Relaxed surfaces of Sb4S3 (R-3m)

Miller indices refer to the conventional cell with roughly a = 4.0 Å, c = 39.4 Å. A slab's termination, or an adsorbate's site, needn't be the most stable one. Unless it was free, the lattice is the bulk crystal's, which may come from another functional.

A (0001) slab (3 S and 4 Sb atoms), relaxed in r2SCAN+rVV10 with the first 2 atoms held:
7
Lattice="4.0217 0 0 -2.0109 3.4829 0 0 0 24.8013" pbc="T T F"
Sb 0 0 11.975
S 0 2.322 13.351
S 0 0 7.14
Sb 0 2.322 8.484
S 2.011 1.161 10.256
Sb 2.011 1.161 16.03
Sb 0 0 17.661

A (1 0 -1 10) slab (30 S and 40 Sb atoms), relaxed in r2SCAN+rVV10 with the first 18 atoms held:
70
Lattice="8.0434 0 0 0 17.5819 0 0 0 27.5612" pbc="T T F"
Sb 0 12.418 12.371
Sb 4.022 12.418 12.371
Sb 2.011 10.429 12.574
Sb 6.033 10.429 12.574
Sb 2.011 5.848 13.511
Sb 6.033 5.848 13.511
S 0 7.648 13.474
S 4.022 7.648 13.474
S 0 3.783 13.781
S 4.022 3.783 13.781
Sb 2.011 1.717 14.051
Sb 6.033 1.717 14.051
S 0 17.499 14.087
S 4.022 17.499 14.087
Sb 2.011 14.718 14.987
Sb 6.033 14.718 14.987
Sb 0 12.729 15.19
Sb 4.022 12.729 15.19
Sb 4.704 7.391 7.195
Sb 7.364 7.386 7.193
Sb 6.032 1.886 8.317
Sb 2.014 1.171 8.385
S 4.135 3.524 8.4
S 7.927 3.527 8.401
S 0.114 17.079 8.525
S 3.91 17.078 8.525
Sb 6.033 14.501 8.608
Sb 2.011 14.553 8.643
S 4.052 12.988 8.817
S 8.015 12.986 8.816
Sb 2.012 10.008 9.68
Sb 6.032 10.102 9.76
Sb 4.087 8.068 9.9
Sb 7.978 8.068 9.896
S 6.031 1.51 10.809
S 2.013 1.49 10.877
Sb 4.027 3.693 10.916
Sb 8.038 3.695 10.914
S 2.01 5.428 10.915
S 6.034 5.46 10.98
S 6.034 15.207 11.037
S 2.01 15.161 11.094
Sb 0.002 16.987 11.092
Sb 4.02 16.992 11.094
Sb 0.002 8.155 16.467
Sb 4.02 8.16 16.47
S 6.031 9.94 16.524
S 2.012 9.986 16.468
S 2.012 2.138 16.646
S 6.031 2.105 16.581
Sb 4.028 3.87 16.647
Sb 8.038 3.872 16.645
S 2.008 6.076 16.685
S 6.034 6.056 16.752
Sb 4.087 17.079 17.665
Sb 7.978 17.079 17.661
Sb 6.033 15.045 17.801
Sb 2.01 15.14 17.881
S 4.05 12.161 18.745
S 8.013 12.16 18.745
Sb 2.011 10.594 18.918
S 0.112 8.069 19.037
S 3.908 8.069 19.036
Sb 6.032 10.646 18.953
S 4.138 4.038 19.16
S 7.93 4.041 19.162
Sb 6.033 5.679 19.244
Sb 2.008 6.394 19.177
Sb 4.701 0.179 20.368
Sb 7.361 0.175 20.366

A (11-23) slab (42 S and 56 Sb atoms), relaxed in r2SCAN+rVV10 with the first 32 atoms held:
98
Lattice="13.9317 0 0 -1.161 13.3559 0 0 0 28.1956" pbc="T T F"
Sb 0 5.116 11.987
Sb 6.966 5.116 11.987
Sb 2.322 6.726 12.232
Sb 9.288 6.726 12.232
S 4.644 9.378 12.636
S 11.61 9.378 12.636
Sb 0 10.738 12.843
Sb 6.966 10.738 12.843
S 2.322 12.448 13.104
S 9.288 12.448 13.104
Sb 5.805 0.801 13.364
Sb 12.771 0.801 13.364
S 1.161 2.162 13.571
S 8.127 2.162 13.571
Sb 3.483 4.814 13.975
Sb 10.449 4.814 13.975
Sb 5.805 6.423 14.22
Sb 12.771 6.423 14.22
S 1.161 9.075 14.624
S 8.127 9.075 14.624
Sb 3.483 10.435 14.831
Sb 10.449 10.435 14.831
S 5.805 12.145 15.092
S 12.771 12.145 15.092
Sb 2.322 0.499 15.352
Sb 9.288 0.499 15.352
S 4.644 1.859 15.559
S 11.61 1.859 15.559
Sb 0 4.511 15.963
Sb 6.966 4.511 15.963
Sb 2.322 6.12 16.208
Sb 9.288 6.12 16.208
S 12.612 13.338 7.368
Sb 2.206 1.953 7.702
S 11.495 3.075 7.829
Sb 7.759 5.084 7.755
Sb 0.625 5.268 7.838
Sb 9.334 1.955 7.859
S 4.414 3.185 7.857
Sb 8.426 7.84 8.183
Sb 1.368 7.995 8.307
Sb -0.517 11.441 8.71
S 3.324 0.006 8.847
S 11.463 9.925 8.793
S 4.619 9.667 9.048
S 9.183 13.283 9.012
Sb 6.639 11.003 9.123
Sb 5.409 1.456 9.244
Sb 12.577 1.292 9.255
Sb 10.034 5.914 9.497
Sb 2.975 5.971 9.458
Sb 6.173 6.58 9.568
Sb 13.064 6.761 9.739
S 1.155 2.748 9.818
S 8.28 2.801 9.948
S 8.002 9.593 10.766
Sb 10.482 10.946 10.849
S 1.212 9.64 10.899
Sb 3.409 10.909 10.943
S 5.884 12.549 10.986
S 12.738 12.538 10.961
Sb 2.273 1.059 11.42
S 4.549 2.417 11.437
Sb 9.357 1.075 11.461
S 11.545 2.428 11.772
S 4.708 8.809 16.424
Sb 6.897 10.162 16.735
S 11.705 8.819 16.758
Sb 0.049 10.177 16.776
S 9.209 12.043 17.21
S 2.355 12.054 17.234
Sb 5.771 0.291 17.346
Sb 12.845 0.328 17.253
S 1.11 1.596 17.297
S 8.252 1.644 17.429
S 7.974 8.436 18.248
S 1.167 8.489 18.377
Sb 3.19 4.475 18.457
Sb 10.08 4.656 18.627
Sb 6.22 5.323 18.698
Sb 13.278 5.265 18.737
Sb 3.677 9.945 18.94
Sb 10.845 9.78 18.951
Sb 9.615 0.233 19.073
S 11.635 1.569 19.147
S 5.909 11.309 19.183
S 12.93 11.231 19.348
S 4.791 1.311 19.402
Sb 1.678 13.151 19.486
Sb 0.954 3.241 19.888
Sb 7.827 3.397 20.012
S 11.84 8.052 20.339
Sb 6.92 9.281 20.337
Sb 1.697 5.969 20.358
Sb 8.495 6.152 20.441
S 4.758 8.162 20.367
Sb 0.116 9.284 20.494
S 2.48 11.255 20.827

A (11-26) slab (21 S and 28 Sb atoms), relaxed in r2SCAN+rVV10 with the first 17 atoms held:
49
Lattice="6.9658 0 0 2.3219 13.8026 0 0 0 27.4786" pbc="T T F"
Sb 2.322 5.922 11.462
Sb 8.127 13.699 11.728
S 1.161 1.213 12.129
S 4.644 8.488 12.243
Sb 6.966 9.805 12.644
Sb 3.483 3.779 12.911
S 2.322 11.459 13.148
Sb 5.805 5.336 13.385
Sb 4.644 13.113 13.652
S 4.644 0.627 14.053
S 8.127 7.902 14.167
Sb 3.483 9.219 14.568
Sb 6.966 3.193 14.834
S 5.805 10.873 15.072
Sb 2.322 4.75 15.309
Sb 8.127 12.527 15.575
S 1.161 0.041 15.976
Sb 7.736 4.892 6.957
S 5.631 12.918 7.569
Sb 1.577 7.53 7.693
Sb 5.857 0.911 8.1
S 1.104 2.057 8.354
S 4.453 9.408 8.628
Sb 3.089 5.353 8.696
Sb 6.454 10.929 8.723
Sb 6.176 6.257 8.896
S 2.147 12.712 9.238
Sb 2.204 0.245 9.604
S 4.654 1.734 10.138
S 8.183 8.903 10.598
Sb 3.379 10.194 10.705
Sb 6.994 4.372 10.951
S 5.945 11.817 11.072
S 4.785 7.353 16.22
Sb 7.025 8.682 16.475
S 2.493 10.424 17.248
Sb 5.931 4.275 17.268
Sb 3.106 3.056 17.539
S 1.133 6.599 17.472
Sb 4.692 11.956 17.535
S 7.252 13.382 17.938
Sb 4.202 7.926 18.69
Sb 0.454 2.405 18.755
S 5.899 9.638 18.895
Sb 8.505 11.689 19.263
S 3.61 12.851 19.655
S 5.425 6.145 19.938
Sb 7.805 6.823 19.864
Sb 2.24 4.237 20.05
